Relaxed crystal structures

MgSnAsP (I212121), relaxed in HSEsol:
{"group": "I2_12_12_1", "cell": {"a": 5.914, "b": 5.991, "c": 11.597}, "sites": [["Mg", "4c", 0, 0.25, 0.1168], ["Sn", "4c", 0, 0.25, 0.6235], ["As", "4a", 0.7542, 0, 0.25], ["P", "4b", 0.25, 0.9897, 0]]}

Mg16TiSn15As16P16 (C2), relaxed in HSEsol:
{"group": "C2", "cell": {"a": 11.951, "b": 23.133, "c": 13.251, "beta": 116.78}, "sites": [["Mg", "2a", 0, 0, 0], ["Mg", "2a", 0, 0.4993, 0], ["Mg", "2b", 0, 0.3667, 0.5], ["Mg", "2b", 0, 0.8671, 0.5], ["Mg", "4c", 0.1213, 0.6195, 0.248], ["Mg", "4c", 0.1215, 0.7488, 0.7516], ["Mg", "4c", 0.1258, 0.1164, 0.25], ["Mg", "4c", 0.1267, 0.2502, 0.7515], ["Mg", "4c", 0.2471, 0.8641, 0.0011], ["Mg", "4c", 0.25, 0.0003, 0.5009], ["Ti", "2a", 0, 0.7491, 0], ["Sn", "2a", 0, 0.2461, 0], ["Sn", "2b", 0, 0.1201, 0.5], ["Sn", "2b", 0, 0.6198, 0.5], ["Sn", "4c", 0.1245, 0.4964, 0.7507], ["Sn", "4c", 0.1245, 0.3697, 0.2483], ["Sn", "4c", 0.1248, 0.8702, 0.2513], ["Sn", "4c", 0.1261, 0.9967, 0.7507], ["Sn", "4c", 0.2491, 0.2467, 0.4979], ["Sn", "4c", 0.2495, 0.6202, 0.0013], ["As", "4c", 0.0609, 0.183, 0.8721], ["As", "4c", 0.0618, 0.6869, 0.885], ["As", "4c", 0.0642, 0.9331, 0.8776], ["As", "4c", 0.0661, 0.4321, 0.8791], ["As", "4c", 0.1862, 0.4338, 0.6225], ["As", "4c", 0.1875, 0.9331, 0.6238], ["As", "4c", 0.1878, 0.6832, 0.6284], ["As", "4c", 0.1886, 0.1838, 0.6263], ["P", "4c", 0.057, 0.0582, 0.3747], ["P", "4c", 0.0575, 0.5588, 0.3736], ["P", "4c", 0.0664, 0.3084, 0.3736], ["P", "4c", 0.0681, 0.8082, 0.3764], ["P", "4c", 0.1736, 0.8054, 0.124], ["P", "4c", 0.1836, 0.3073, 0.1249], ["P", "4c", 0.1909, 0.5587, 0.126], ["P", "4c", 0.1935, 0.0584, 0.1242]]}

Mg15PbSn16As16P16 (C2), relaxed in HSEsol:
{"group": "C2", "cell": {"a": 12.062, "b": 23.137, "c": 13.276, "beta": 116.27}, "sites": [["Mg", "2a", 0, 0, 0], ["Mg", "2a", 0, 0.4977, 0], ["Mg", "2b", 0, 0.6322, 0.5], ["Mg", "4c", 0.1233, 0.8846, 0.2504], ["Mg", "4c", 0.124, 0.3815, 0.252], ["Mg", "4c", 0.1274, 0.7503, 0.7513], ["Mg", "4c", 0.1278, 0.2515, 0.7539], ["Mg", "4c", 0.2413, 0.1319, 0.9933], ["Mg", "4c", 0.2449, 0.5, 0.4965], ["Pb", "2b", 0, 0.1432, 0.5], ["Sn", "2a", 0, 0.2532, 0], ["Sn", "2a", 0, 0.7538, 0], ["Sn", "2b", 0, 0.3784, 0.5], ["Sn", "2b", 0, 0.8817, 0.5], ["Sn", "4c", 0.1058, 0.6301, 0.2378], ["Sn", "4c", 0.1265, 0.5019, 0.7503], ["Sn", "4c", 0.1279, 0.1299, 0.2517], ["Sn", "4c", 0.1297, 0.0033, 0.7505], ["Sn", "4c", 0.2414, 0.7536, 0.4944], ["Sn", "4c", 0.2489, 0.8799, 0.9995], ["As", "4c", 0.0569, 0.8179, 0.3714], ["As", "4c", 0.0589, 0.5661, 0.3732], ["As", "4c", 0.065, 0.0629, 0.3747], ["As", "4c", 0.0646, 0.3131, 0.3771], ["As", "4c", 0.1831, 0.5659, 0.1215], ["As", "4c", 0.1863, 0.8176, 0.1269], ["As", "4c", 0.1868, 0.0656, 0.1238], ["As", "4c", 0.1869, 0.3164, 0.1261], ["P", "4c", 0.0528, 0.1912, 0.8719], ["P", "4c", 0.0678, 0.4396, 0.8738], ["P", "4c", 0.0701, 0.9422, 0.8751], ["P", "4c", 0.0731, 0.6919, 0.8859], ["P", "4c", 0.1814, 0.4403, 0.6233], ["P", "4c", 0.1844, 0.9412, 0.6247], ["P", "4c", 0.1906, 0.6908, 0.6231], ["P", "4c", 0.2253, 0.1965, 0.6491]]}

Mg16Sn16As15P16N (C2), relaxed in HSEsol:
{"group": "C2", "cell": {"a": 11.88, "b": 23.523, "c": 12.93, "beta": 117.13}, "sites": [["Mg", "4c", 0.1526, 0, 0.6047], ["Mg", "4c", 0.191, 0.39, 0.1314], ["Mg", "4c", 0.1908, 0.8904, 0.143], ["Mg", "4c", 0.1932, 0.1388, 0.1332], ["Mg", "4c", 0.1934, 0.5148, 0.6316], ["Mg", "4c", 0.1934, 0.6382, 0.1362], ["Mg", "4c", 0.1926, 0.7617, 0.6334], ["Mg", "4c", 0.1941, 0.2661, 0.6299], ["Sn", "4c", 0.0513, 0.895, 0.3893], ["Sn", "4c", 0.0543, 0.5137, 0.8691], ["Sn", "4c", 0.0578, 0.138, 0.3723], ["Sn", "4c", 0.0597, 0.767, 0.8701], ["Sn", "4c", 0.0634, 0.2643, 0.8739], ["Sn", "4c", 0.0639, 0.3896, 0.3729], ["Sn", "4c", 0.0668, 0.0145, 0.8743], ["Sn", "4c", 0.0667, 0.6369, 0.3739], ["As", "2a", 0, 0.0777, 0], ["As", "2a", 0, 0.3281, 0], ["As", "2a", 0, 0.5784, 0], ["As", "2a", 0, 0.8308, 0], ["As", "2b", 0, 0.2041, 0.5], ["As", "2b", 0, 0.4529, 0.5], ["As", "2b", 0, 0.6997, 0.5], ["As", "4c", 0.2417, 0.0728, 0.5024], ["As", "4c", 0.2415, 0.8289, 0.5009], ["As", "4c", 0.2466, 0.4499, 0.9923], ["As", "4c", 0.2466, 0.7016, 0.9982], ["P", "4c", 0.1127, 0.9527, 0.259], ["P", "4c", 0.117, 0.2005, 0.2485], ["P", "4c", 0.1181, 0.576, 0.7487], ["P", "4c", 0.1192, 0.327, 0.7477], ["P", "4c", 0.1209, 0.7026, 0.2506], ["P", "4c", 0.1219, 0.8288, 0.744], ["P", "4c", 0.1235, 0.0723, 0.7418], ["P", "4c", 0.1325, 0.453, 0.2577], ["N", "2b", 0, 0.9445, 0.5]]}

Mg16Sn16BiAs16P15 (C2), relaxed in HSEsol:
{"group": "C2", "cell": {"a": 23.303, "b": 12.006, "c": 16.639, "beta": 134.34}, "sites": [["Mg", "4c", 0.0035, 0, 0.1245], ["Mg", "4c", 0.0031, 0.4819, 0.1425], ["Mg", "4c", 0.1178, 0.2529, 0.6232], ["Mg", "4c", 0.1209, 0.7522, 0.6253], ["Mg", "4c", 0.1293, 0.7534, 0.8772], ["Mg", "4c", 0.1299, 0.2489, 0.8744], ["Mg", "4c", 0.2458, 0.5003, 0.3733], ["Mg", "4c", 0.2483, 0.0026, 0.3783], ["Sn", "4c", 0.0002, 0.5031, 0.6234], ["Sn", "4c", 0.0005, 0.0004, 0.6247], ["Sn", "4c", 0.1243, 0.2484, 0.1258], ["Sn", "4c", 0.1263, 0.7525, 0.3747], ["Sn", "4c", 0.1274, 0.2471, 0.3787], ["Sn", "4c", 0.1327, 0.7568, 0.1344], ["Sn", "4c", 0.2473, 0.5042, 0.8742], ["Sn", "4c", 0.2481, 0.0017, 0.8732], ["Bi", "2a", 0, 0.6133, 0], ["As", "4c", 0.0007, 0.1255, 0.7513], ["As", "4c", 0.001, 0.6289, 0.7497], ["As", "4c", 0.1252, 0.3758, 0.5017], ["As", "4c", 0.126, 0.8759, 0.5018], ["As", "4c", 0.1271, 0.8798, 0.002], ["As", "4c", 0.1288, 0.3706, 0.0026], ["As", "4c", 0.2434, 0.1271, 0.7425], ["As", "4c", 0.248, 0.6262, 0.7468], ["P", "2a", 0, 0.13, 0], ["P", "2b", 0, 0.1194, 0.5], ["P", "2b", 0, 0.6223, 0.5], ["P", "4c", 0.1238, 0.3836, 0.7499], ["P", "4c", 0.1246, 0.8813, 0.7503], ["P", "4c", 0.1272, 0.8754, 0.2535], ["P", "4c", 0.1277, 0.3654, 0.2547], ["P", "4c", 0.2481, 0.6297, 0.4961], ["P", "4c", 0.2485, 0.6218, 0.0002]]}

Mg15HgSn16As16P16 (C2), relaxed in HSEsol:
{"group": "C2", "cell": {"a": 11.984, "b": 23.236, "c": 13.25, "beta": 116.85}, "sites": [["Mg", "2a", 0, 0, 0], ["Mg", "2a", 0, 0.5004, 0], ["Mg", "2b", 0, 0.3668, 0.5], ["Mg", "4c", 0.1246, 0.1168, 0.2496], ["Mg", "4c", 0.1249, 0.2502, 0.7499], ["Mg", "4c", 0.125, 0.6172, 0.2499], ["Mg", "4c", 0.1265, 0.75, 0.7503], ["Mg", "4c", 0.2498, 0.5007, 0.5011], ["Mg", "4c", 0.2497, 0.8669, 0.0001], ["Hg", "2b", 0, 0.8655, 0.5], ["Sn", "2a", 0, 0.2468, 0], ["Sn", "2a", 0, 0.747, 0], ["Sn", "2b", 0, 0.1203, 0.5], ["Sn", "2b", 0, 0.6203, 0.5], ["Sn", "4c", 0.1249, 0.3703, 0.2495], ["Sn", "4c", 0.125, 0.4969, 0.7503], ["Sn", "4c", 0.1252, 0.8705, 0.2506], ["Sn", "4c", 0.1252, 0.9967, 0.7498], ["Sn", "4c", 0.2498, 0.2468, 0.4995], ["Sn", "4c", 0.2498, 0.6203, 0], ["As", "4c", 0.0616, 0.1836, 0.873], ["As", "4c", 0.0616, 0.6837, 0.8729], ["As", "4c", 0.0635, 0.9335, 0.8767], ["As", "4c", 0.0638, 0.4336, 0.8775], ["As", "4c", 0.186, 0.4336, 0.6228], ["As", "4c", 0.1884, 0.1836, 0.6269], ["As", "4c", 0.1879, 0.9341, 0.6225], ["As", "4c", 0.1888, 0.6833, 0.6272], ["P", "4c", 0.0569, 0.0586, 0.3747], ["P", "4c", 0.0572, 0.5587, 0.3748], ["P", "4c", 0.0668, 0.8077, 0.374], ["P", "4c", 0.0679, 0.3087, 0.3749], ["P", "4c", 0.1821, 0.3086, 0.1246], ["P", "4c", 0.1822, 0.8086, 0.1254], ["P", "4c", 0.1925, 0.0585, 0.1248], ["P", "4c", 0.1927, 0.5586, 0.1251]]}

Mg16Sn16SbAs16P15 (C2), relaxed in HSEsol:
{"group": "C2", "cell": {"a": 23.292, "b": 12.013, "c": 16.619, "beta": 134.38}, "sites": [["Mg", "4c", 0.0033, 0, 0.1374], ["Mg", "4c", 0.0035, 0.5145, 0.1244], ["Mg", "4c", 0.1183, 0.7665, 0.6235], ["Mg", "4c", 0.1209, 0.266, 0.6252], ["Mg", "4c", 0.1289, 0.2668, 0.8765], ["Mg", "4c", 0.1297, 0.7633, 0.8744], ["Mg", "4c", 0.2459, 0.0144, 0.3737], ["Mg", "4c", 0.248, 0.5166, 0.378], ["Sn", "4c", 0.0003, 0.0167, 0.6238], ["Sn", "4c", 0.0006, 0.5145, 0.6248], ["Sn", "4c", 0.1244, 0.763, 0.1257], ["Sn", "4c", 0.1262, 0.2661, 0.3747], ["Sn", "4c", 0.127, 0.762, 0.3778], ["Sn", "4c", 0.1321, 0.2709, 0.1337], ["Sn", "4c", 0.2474, 0.0178, 0.8743], ["Sn", "4c", 0.2484, 0.5154, 0.8737], ["Sb", "2a", 0, 0.1348, 0], ["As", "4c", 0.0009, 0.1419, 0.7502], ["As", "4c", 0.0008, 0.6397, 0.7514], ["As", "4c", 0.1253, 0.8899, 0.5016], ["As", "4c", 0.126, 0.3899, 0.5017], ["As", "4c", 0.1268, 0.3935, 0.0013], ["As", "4c", 0.128, 0.8854, 0.0016], ["As", "4c", 0.2444, 0.6407, 0.7435], ["As", "4c", 0.2482, 0.1402, 0.7471], ["P", "2a", 0, 0.6445, 0], ["P", "2b", 0, 0.1361, 0.5], ["P", "2b", 0, 0.6336, 0.5], ["P", "4c", 0.1241, 0.8972, 0.7499], ["P", "4c", 0.1246, 0.3954, 0.7502], ["P", "4c", 0.1269, 0.3891, 0.2532], ["P", "4c", 0.1272, 0.8804, 0.2538], ["P", "4c", 0.2487, 0.1358, 0.0001], ["P", "4c", 0.2486, 0.1443, 0.4968]]}

Mg15ZnSn16As16P16 (C2), relaxed in HSEsol:
{"group": "C2", "cell": {"a": 11.948, "b": 23.197, "c": 13.215, "beta": 116.84}, "sites": [["Mg", "2a", 0, 0, 0], ["Mg", "2a", 0, 0.5003, 0], ["Mg", "2b", 0, 0.3668, 0.5], ["Mg", "4c", 0.1247, 0.1169, 0.2493], ["Mg", "4c", 0.1252, 0.2508, 0.7497], ["Mg", "4c", 0.1246, 0.6175, 0.25], ["Mg", "4c", 0.1246, 0.751, 0.7489], ["Mg", "4c", 0.2481, 0, 0.5002], ["Mg", "4c", 0.2491, 0.3673, 0.9974], ["Zn", "2b", 0, 0.8673, 0.5], ["Sn", "2a", 0, 0.2471, 0], ["Sn", "2a", 0, 0.7474, 0], ["Sn", "2b", 0, 0.1218, 0.5], ["Sn", "2b", 0, 0.6199, 0.5], ["Sn", "4c", 0.1229, 0.8708, 0.2532], ["Sn", "4c", 0.1244, 0.9966, 0.748], ["Sn", "4c", 0.1246, 0.4967, 0.7497], ["Sn", "4c", 0.1289, 0.3703, 0.2519], ["Sn", "4c", 0.2471, 0.7477, 0.5008], ["Sn", "4c", 0.2499, 0.1203, 0.9994], ["As", "4c", 0.0615, 0.1839, 0.8724], ["As", "4c", 0.0605, 0.4335, 0.8753], ["As", "4c", 0.0619, 0.6841, 0.8729], ["As", "4c", 0.0645, 0.9338, 0.877], ["As", "4c", 0.1784, 0.9313, 0.6171], ["As", "4c", 0.1865, 0.4337, 0.6219], ["As", "4c", 0.1882, 0.6831, 0.6281], ["As", "4c", 0.1903, 0.1848, 0.627], ["P", "4c", 0.057, 0.0594, 0.3751], ["P", "4c", 0.0583, 0.5583, 0.375], ["P", "4c", 0.0634, 0.8112, 0.3814], ["P", "4c", 0.0688, 0.3086, 0.375], ["P", "4c", 0.1811, 0.8092, 0.1277], ["P", "4c", 0.1831, 0.3089, 0.124], ["P", "4c", 0.1929, 0.0583, 0.1247], ["P", "4c", 0.1926, 0.5584, 0.1261]]}

Mg16Sn15GeAs16P16 (C2), relaxed in HSEsol:
{"group": "C2", "cell": {"a": 11.967, "b": 23.095, "c": 13.239, "beta": 116.86}, "sites": [["Mg", "2a", 0, 0, 0], ["Mg", "2a", 0, 0.5003, 0], ["Mg", "2b", 0, 0.3648, 0.5], ["Mg", "2b", 0, 0.8682, 0.5], ["Mg", "4c", 0.1234, 0.6171, 0.2524], ["Mg", "4c", 0.1245, 0.2505, 0.7499], ["Mg", "4c", 0.1253, 0.7488, 0.7483], ["Mg", "4c", 0.1281, 0.1173, 0.2512], ["Mg", "4c", 0.2474, 0.5021, 0.5009], ["Mg", "4c", 0.2491, 0.3676, 0.9993], ["Sn", "2a", 0, 0.2471, 0], ["Sn", "2a", 0, 0.7471, 0], ["Sn", "2b", 0, 0.1207, 0.5], ["Sn", "4c", 0.1243, 0.4982, 0.7465], ["Sn", "4c", 0.1247, 0.8703, 0.2505], ["Sn", "4c", 0.1252, 0.9972, 0.7493], ["Sn", "4c", 0.126, 0.3705, 0.2511], ["Sn", "4c", 0.2455, 0.7453, 0.499], ["Sn", "4c", 0.2494, 0.1202, 0.9985], ["Ge", "2b", 0, 0.6197, 0.5], ["As", "4c", 0.0599, 0.1836, 0.8718], ["As", "4c", 0.0624, 0.4347, 0.8742], ["As", "4c", 0.0624, 0.6836, 0.8736], ["As", "4c", 0.0638, 0.9338, 0.8766], ["As", "4c", 0.1774, 0.6793, 0.6198], ["As", "4c", 0.1854, 0.4329, 0.6213], ["As", "4c", 0.1876, 0.935, 0.6213], ["As", "4c", 0.189, 0.1837, 0.6278], ["P", "4c", 0.0537, 0.5626, 0.3823], ["P", "4c", 0.0574, 0.0591, 0.3746], ["P", "4c", 0.0656, 0.8086, 0.3747], ["P", "4c", 0.0711, 0.3071, 0.3758], ["P", "4c", 0.1833, 0.3085, 0.1258], ["P", "4c", 0.1825, 0.8089, 0.1251], ["P", "4c", 0.1918, 0.5589, 0.1265], ["P", "4c", 0.1925, 0.0585, 0.1243]]}

Mg16Sn15SiAs16P16 (C2), relaxed in HSEsol:
{"group": "C2", "cell": {"a": 11.959, "b": 23.047, "c": 13.23, "beta": 116.85}, "sites": [["Mg", "2a", 0, 0, 0], ["Mg", "2a", 0, 0.5004, 0], ["Mg", "2b", 0, 0.3642, 0.5], ["Mg", "2b", 0, 0.8688, 0.5], ["Mg", "4c", 0.1229, 0.6173, 0.2535], ["Mg", "4c", 0.1243, 0.2508, 0.7499], ["Mg", "4c", 0.1259, 0.748, 0.7476], ["Mg", "4c", 0.1296, 0.1177, 0.2517], ["Mg", "4c", 0.2462, 0.5033, 0.5009], ["Mg", "4c", 0.2488, 0.368, 0.9991], ["Sn", "2a", 0, 0.2475, 0], ["Sn", "2a", 0, 0.7473, 0], ["Sn", "2b", 0, 0.121, 0.5], ["Sn", "4c", 0.1242, 0.4988, 0.7452], ["Sn", "4c", 0.1245, 0.8703, 0.2509], ["Sn", "4c", 0.1251, 0.9975, 0.7489], ["Sn", "4c", 0.1264, 0.3707, 0.2516], ["Sn", "4c", 0.2437, 0.7447, 0.4986], ["Sn", "4c", 0.2492, 0.1203, 0.9977], ["Si", "2b", 0, 0.6193, 0.5], ["As", "4c", 0.0593, 0.1838, 0.8714], ["As", "4c", 0.062, 0.4352, 0.8731], ["As", "4c", 0.0627, 0.6836, 0.8738], ["As", "4c", 0.0638, 0.934, 0.8762], ["As", "4c", 0.1726, 0.6774, 0.6163], ["As", "4c", 0.1851, 0.4328, 0.6205], ["As", "4c", 0.188, 0.9357, 0.6205], ["As", "4c", 0.1892, 0.184, 0.628], ["P", "4c", 0.0518, 0.5645, 0.3851], ["P", "4c", 0.0575, 0.0596, 0.3745], ["P", "4c", 0.0644, 0.8085, 0.3745], ["P", "4c", 0.0726, 0.3066, 0.3762], ["P", "4c", 0.1826, 0.8092, 0.1252], ["P", "4c", 0.1839, 0.3086, 0.1261], ["P", "4c", 0.1924, 0.0587, 0.124], ["P", "4c", 0.1916, 0.5591, 0.1272]]}
